Relaxed structures from a DFT study of PH2 adsorbed on Ni/Si-terminated NiSi(010) (axes b < a < c)

They can include metastable forms and reference structures, such as a clean host or a free molecule. Learned potentials proposed many of the starting structures, and made any amorphous part.

A slab (H2Ni40PSi40), relaxed in rev-vdW-DF2 with the first 32 atoms held:
83
Lattice="11.2008 0 0 -5.6004 10.3126 0 0 0 22.5" pbc="T T F"
Ni 1.742 0.04 6
Ni 7.342 0.04 6
Si -0.473 0.931 6
Si 5.128 0.931 6
Ni 1.058 2.618 6
Ni 6.659 2.618 6
Si 3.273 3.509 6
Si 8.873 3.509 6
Ni 1.742 5.196 6
Ni 7.343 5.196 6
Si -0.473 6.087 6
Si 5.128 6.087 6
Ni 1.058 7.774 6
Ni 6.659 7.774 6
Si -2.328 8.666 6
Si 3.273 8.666 6
Si 2.328 1.647 7.682
Si 7.928 1.647 7.682
Ni -1.058 2.538 7.682
Ni 4.542 2.538 7.682
Si 0.473 4.225 7.682
Si 6.073 4.225 7.682
Ni -1.742 5.117 7.682
Ni 3.858 5.117 7.682
Si -3.273 6.803 7.682
Si 2.328 6.803 7.682
Ni -1.058 7.695 7.682
Ni 4.542 7.695 7.682
Si 0.473 9.382 7.682
Si 6.073 9.382 7.682
Ni -1.742 10.273 7.682
Ni 3.858 10.273 7.682
Si 5.151 0.93 9.33
Ni 6.663 2.629 9.348
Si 3.26 3.52 9.337
Ni 1.05 7.779 9.328
Si -2.35 8.663 9.335
Si 3.258 8.692 9.336
Ni 1.746 0.055 9.356
Ni 7.348 0.066 9.376
Si -0.469 0.951 9.364
Ni 1.064 2.636 9.404
Si 8.864 3.516 9.358
Ni 1.738 5.202 9.37
Ni 7.343 5.201 9.362
Si -0.482 6.09 9.352
Si 5.142 6.074 9.353
Ni 6.651 7.787 9.351
Ni 4.536 2.516 10.973
Si 6.07 4.189 11.045
Si 0.426 4.254 11.045
Ni -1.757 5.13 11.046
Ni 3.887 5.109 11.046
Si 2.351 6.808 11.012
Ni -1.098 7.686 11.016
Ni 4.536 7.716 10.968
Si 0.481 9.309 11.002
Si 6.069 9.392 11.031
Ni -1.725 10.257 10.989
Ni 3.883 10.303 11.05
Si 2.383 1.649 11.061
Si 7.896 1.682 11.108
Ni -1.097 2.561 11.06
Si -3.294 6.798 11.051
Ni 7.379 0 12.535
Ni 1.096 2.692 12.539
Ni 1.761 0.076 12.578
Si 5.286 0.778 12.56
Ni 7.279 5.244 12.596
Ni 1.721 5.267 12.557
Ni 1.082 7.786 12.578
Ni 6.647 7.831 12.585
Si -0.351 0.949 12.651
Si 8.747 3.52 12.683
Si 3.231 3.577 12.714
Si -0.417 6.086 12.693
Si 5.142 6.151 12.655
Si -2.402 8.635 12.677
Si 3.244 8.586 12.678
Ni 6.572 2.661 12.779
P 4.943 3.185 14.248
H 4.413 2.154 15.082
H 4.995 4.215 15.239

A slab (H2Ni40PSi40), relaxed in rev-vdW-DF2 with the first 32 atoms held:
83
Lattice="11.2008 0 0 -5.6004 10.3126 0 0 0 22.5" pbc="T T F"
Ni 1.742 0.04 6
Ni 7.342 0.04 6
Si -0.473 0.931 6
Si 5.128 0.931 6
Ni 1.058 2.618 6
Ni 6.659 2.618 6
Si 3.273 3.509 6
Si 8.873 3.509 6
Ni 1.742 5.196 6
Ni 7.343 5.196 6
Si -0.473 6.087 6
Si 5.128 6.087 6
Ni 1.058 7.774 6
Ni 6.659 7.774 6
Si -2.328 8.666 6
Si 3.273 8.666 6
Si 2.328 1.647 7.682
Si 7.928 1.647 7.682
Ni -1.058 2.538 7.682
Ni 4.542 2.538 7.682
Si 0.473 4.225 7.682
Si 6.073 4.225 7.682
Ni -1.742 5.117 7.682
Ni 3.858 5.117 7.682
Si -3.273 6.803 7.682
Si 2.328 6.803 7.682
Ni -1.058 7.695 7.682
Ni 4.542 7.695 7.682
Si 0.473 9.382 7.682
Si 6.073 9.382 7.682
Ni -1.742 10.273 7.682
Ni 3.858 10.273 7.682
Si 5.154 0.928 9.344
Si 3.242 3.522 9.325
Ni 1.728 5.216 9.348
Si 5.145 6.107 9.325
Ni 1.041 7.783 9.343
Ni 6.661 7.784 9.341
Ni 1.737 0.038 9.385
Ni 7.353 0.053 9.38
Si -0.473 0.932 9.36
Ni 1.047 2.63 9.357
Ni 6.681 2.631 9.387
Si 8.884 3.527 9.357
Ni 7.36 5.206 9.366
Si -0.493 6.086 9.375
Si -2.334 8.654 9.354
Si 3.263 8.684 9.353
Si 2.391 1.654 10.999
Ni 4.534 2.545 10.953
Ni -1.057 2.558 11.027
Si 0.473 4.237 11.044
Si 6.018 4.271 11.002
Ni 3.854 5.15 10.956
Si 2.315 6.82 11.022
Ni 4.507 7.694 11.009
Si 0.449 9.344 11.033
Si 6.059 9.336 11.038
Ni -1.733 10.248 11.008
Si 7.971 1.654 11.073
Ni -1.714 5.116 11.127
Si -3.282 6.787 11.056
Ni -1.091 7.674 11.058
Ni 3.897 10.287 11.086
Ni 1.75 0.084 12.524
Ni 7.322 0.059 12.549
Ni 1.172 2.682 12.523
Ni 6.567 2.668 12.494
Si 5.19 0.894 12.628
Ni 1.789 5.231 12.568
Ni 7.252 5.24 12.592
Ni 1.073 7.811 12.601
Ni 6.627 7.784 12.592
Si -0.345 0.976 12.664
Si 3.307 3.527 12.658
Si 8.689 3.498 12.689
Si -0.348 6.075 12.715
Si 5.113 6.058 12.698
Si -2.439 8.633 12.69
Si 3.196 8.641 12.669
P 9.757 2.228 14.305
H -0.439 2.984 14.974
H 8.971 1.795 15.423
